Relaxed structures: P63/mmc C(0001) on Fm-3m Ni(111)

1 cell of C(0001) on 1 of Ni(111), with [1-210] along [10-1]; the film is strained by −0.1% and −0.1% in the plane and +0.3% along its normal. The learned potential PET-MAD placed the film on the substrate, for up to three pairs of terminations. DFT then relaxed up to 6 Å on each side of the interface, with the rest of the substrate held and the rest of the film rigid, and the same atoms of each slab alone.

The interface (C8Ni6), relaxed in r2SCAN+rVV10:
14
Lattice="2.4529 0 0 -1.2265 2.1243 0 0 0 35.84" pbc="T T F"
Ni 1.227 0.708 6.724
Ni 0 1.416 8.727
Ni 0 0 10.73
Ni 1.229 0.707 12.731
Ni -0.003 1.418 14.719
Ni -1.198 2.108 16.713
C 1.813 0.37 18.828
C -0.648 1.79 18.828
C 1.338 0.7 22.151
C 0.113 1.407 22.151
C 0.185 0.024 25.574
C 1.412 0.732 25.574
C 1.407 0.719 29.078
C 0.181 1.427 29.078

The strained slab of P63/mmc C(0001) alone (C8), relaxed in r2SCAN+rVV10:
8
Lattice="2.4529 0 0 -1.2265 2.1243 0 0 0 24" pbc="T T F"
C 0.107 1.411 6.803
C -1.116 2.117 6.804
C 1.376 0.726 10.271
C 0.152 1.432 10.27
C 0.187 0.026 13.736
C 1.413 0.735 13.736
C 1.409 0.722 17.24
C 0.182 1.43 17.24
